Relaxed structures: Pm-3m YZn(110) on P63mc GaN(11-20)

3 cells of YZn(110) on 2 of GaN(11-20), with [1-10] along [0001]; the film is strained by +3.4% and +3.1% in the plane and −2.4% along its normal. The learned potential PET-MAD placed the film on the substrate, for up to three pairs of terminations. DFT then relaxed up to 6 Å on each side of the interface, with the rest of the substrate held and the rest of the film rigid, and the same atoms of each slab alone.

The interface (48 Ga, 48 N, 15 Y and 15 Zn atoms), relaxed in r2SCAN+rVV10:
126
Lattice="5.1828 0 0 0 11.0241 0 0 0 43.2" pbc="T T F"
N 3.25 0.934 6.931
N 0.658 4.575 6.931
N 3.25 6.446 6.931
N 0.658 10.087 6.931
Ga 5.057 0.725 7.159
Ga 2.465 4.783 7.157
Ga 5.057 6.237 7.159
Ga 2.465 10.295 7.157
N 0.642 1.835 8.518
Ga 2.592 1.857 8.479
N 3.233 3.675 8.518
Ga 5.181 3.653 8.479
N 0.642 7.347 8.518
Ga 2.592 7.369 8.479
N 3.233 9.187 8.518
Ga 5.181 9.165 8.479
N 3.223 0.927 10.107
Ga 5.177 0.911 10.135
N 0.632 4.583 10.107
Ga 2.586 4.6 10.135
N 3.223 6.439 10.107
Ga 5.177 6.424 10.135
N 0.632 10.095 10.107
Ga 2.586 10.112 10.135
N 0.639 1.837 11.702
Ga 2.591 1.837 11.702
Ga 0 3.675 11.702
N 3.23 3.675 11.702
N 0.639 7.349 11.702
Ga 2.591 7.349 11.702
Ga 0 9.187 11.702
N 3.23 9.187 11.702
Ga 0 0.919 13.293
N 3.23 0.919 13.293
N 0.639 4.593 13.293
Ga 2.591 4.593 13.293
Ga 0 6.431 13.293
N 3.23 6.431 13.293
N 0.639 10.105 13.293
Ga 2.591 10.105 13.293
N 0.639 1.837 14.884
Ga 2.591 1.837 14.884
Ga 0 3.675 14.884
N 3.23 3.675 14.884
N 0.639 7.349 14.884
Ga 2.591 7.349 14.884
Ga 0 9.187 14.884
N 3.23 9.187 14.884
Ga 0 0.919 16.476
N 3.23 0.919 16.476
N 0.639 4.593 16.476
Ga 2.591 4.593 16.476
Ga 0 6.431 16.476
N 3.23 6.431 16.476
N 0.639 10.105 16.476
Ga 2.591 10.105 16.476
N 0.639 1.837 18.067
Ga 2.591 1.837 18.067
Ga 0 3.675 18.067
N 3.23 3.675 18.067
N 0.639 7.349 18.067
Ga 2.591 7.349 18.067
Ga 0 9.187 18.067
N 3.23 9.187 18.067
N 3.232 0.914 19.646
N 3.231 6.417 19.636
Ga 5.178 6.428 19.641
Ga 2.592 10.105 19.644
Ga 0 0.918 19.669
N 0.631 4.588 19.66
Ga 2.583 4.588 19.657
N 0.641 10.111 19.666
Ga 2.583 1.837 21.218
Ga 5.156 3.66 21.24
Ga 2.595 7.339 21.214
N 0.649 7.369 21.205
N 3.242 9.174 21.216
N 0.636 1.83 21.282
N 3.208 3.66 21.251
Ga 0.009 9.204 21.268
N 3.262 6.364 22.747
N 3.258 0.892 22.774
N 0.596 4.576 22.814
Ga 0.025 6.419 22.771
Ga 2.602 10.066 22.796
Ga 0.036 0.964 22.927
Ga 2.535 4.551 22.856
N 0.651 10.14 22.898
N 0.739 7.324 24.29
N 3.248 9.124 24.34
Ga 2.703 1.71 24.389
Ga 2.739 7.255 24.359
N 3.083 3.667 24.507
Ga 5.04 3.868 24.482
Ga 0.014 9.148 24.496
N 0.598 1.952 24.616
Zn 3.477 5.289 26.077
Y 2.46 10.178 26.113
Zn 4.63 1.114 26.198
Y 0.787 6.68 26.359
Y 1.716 3.021 26.501
Zn 5.048 9.487 27.024
Y 4.119 3.814 28.97
Y 3.952 7.502 29.008
Zn 1.402 9.178 29.028
Y 4.119 0.237 29.058
Zn 1.492 5.462 29.066
Zn 1.504 1.847 29.168
Zn 4.065 1.811 31.491
Y 1.474 3.648 31.491
Zn 4.065 5.485 31.491
Y 1.474 7.323 31.491
Zn 4.065 9.16 31.491
Y 1.474 10.997 31.491
Y 4.066 3.651 33.925
Y 4.066 7.325 33.925
Y 4.066 11 33.925
Zn 1.475 1.81 33.96
Zn 1.475 5.485 33.96
Zn 1.475 9.159 33.96
Zn 4.064 1.81 36.317
Y 1.476 3.644 36.328
Zn 4.064 5.484 36.317
Y 1.476 7.319 36.328
Zn 4.064 9.159 36.317
Y 1.476 10.994 36.328

The strained slab of Pm-3m YZn(110) alone (15 Y and 15 Zn atoms), relaxed in r2SCAN+rVV10:
30
Lattice="5.1828 0 0 0 11.0241 0 0 0 23.04" pbc="T T F"
Zn 4.044 1.76 6.696
Y 1.455 3.596 6.684
Zn 4.044 5.434 6.696
Y 1.455 7.271 6.684
Zn 4.044 9.109 6.696
Y 1.455 10.946 6.684
Zn 1.456 1.76 9.051
Y 4.044 3.596 9.088
Zn 1.456 5.435 9.051
Y 4.044 7.271 9.088
Zn 1.456 9.11 9.051
Y 4.044 10.945 9.088
Zn 4.043 1.76 11.52
Y 1.452 3.598 11.52
Zn 4.043 5.435 11.52
Y 1.452 7.272 11.52
Zn 4.043 9.11 11.52
Y 1.452 10.947 11.52
Zn 1.453 1.76 13.989
Y 4.044 3.6 13.954
Zn 1.453 5.435 13.989
Y 4.044 7.275 13.954
Zn 1.453 9.109 13.989
Y 4.044 10.95 13.954
Zn 4.042 1.759 16.346
Zn 4.042 5.434 16.346
Zn 4.042 9.109 16.346
Y 1.454 3.594 16.356
Y 1.454 7.269 16.356
Y 1.454 10.943 16.356
